Relaxed structures: Pm-3m SrMg(100) on Pa-3 CuS2(100)

2 cells of SrMg(100) on 1 of CuS2(100), with [01-1] along [010]; the film is strained by −2.5% and −2.5% in the plane and +3.0% along its normal. The learned potential PET-MAD placed the film on the substrate, for up to three pairs of terminations. DFT then relaxed up to 6 Å on each side of the interface, with the rest of the substrate held and the rest of the film rigid, and the same atoms of each slab alone.

The interface (8 Cu, 6 Mg, 16 S and 6 Sr atoms), relaxed in r2SCAN+rVV10:
36
Lattice="5.7607 0 0 0 5.7607 0 0 0 36" pbc="T T F"
S 5.145 0.732 6.535
S 3.494 3.613 6.537
Cu 2.983 0.067 7.33
Cu 5.649 2.946 7.33
S 2.281 2.369 7.602
S 0.596 5.249 7.603
S 5.156 2.273 9.51
S 3.484 5.155 9.511
Cu 2.853 2.876 10.012
Cu 0.025 5.757 10.011
S 2.293 0.591 10.636
S 0.588 3.47 10.634
S 5.179 0.541 12.404
S 3.491 3.446 12.458
Cu 2.861 5.738 12.81
Cu 0.028 2.827 12.9
S 0.659 5.086 13.511
S 2.305 2.208 13.594
S 5.131 2.095 15.479
Cu 2.904 2.923 15.687
Cu 0.353 5.666 15.652
S 0.645 3.388 16.493
S 3.687 4.919 16.625
S 2.206 0.637 17.085
Sr 5.049 1.146 18.312
Sr 2.176 3.913 18.871
Mg 2.188 1.025 20.977
Mg 5.065 3.926 20.959
Sr 5.071 1.035 22.974
Sr 2.19 3.907 23.068
Mg 2.191 1.028 25.238
Mg 5.072 3.909 25.238
Sr 5.067 1.022 27.395
Sr 2.187 3.903 27.395
Mg 2.187 1.022 29.534
Mg 5.067 3.902 29.534

The strained slab of Pm-3m SrMg(100) alone (6 Mg and 6 Sr atoms), relaxed in r2SCAN+rVV10:
12
Lattice="5.7607 0 0 0 5.7607 0 0 0 24" pbc="T T F"
Sr 5.095 1.017 6.641
Sr 2.214 3.897 6.641
Mg 2.216 1.019 8.763
Mg 5.096 3.898 8.763
Sr 5.095 1.017 10.907
Sr 2.215 3.898 10.909
Mg 2.215 1.019 13.063
Mg 5.095 3.899 13.063
Sr 5.091 1.013 15.22
Sr 2.211 3.893 15.22
Mg 2.211 1.013 17.359
Mg 5.091 3.893 17.359
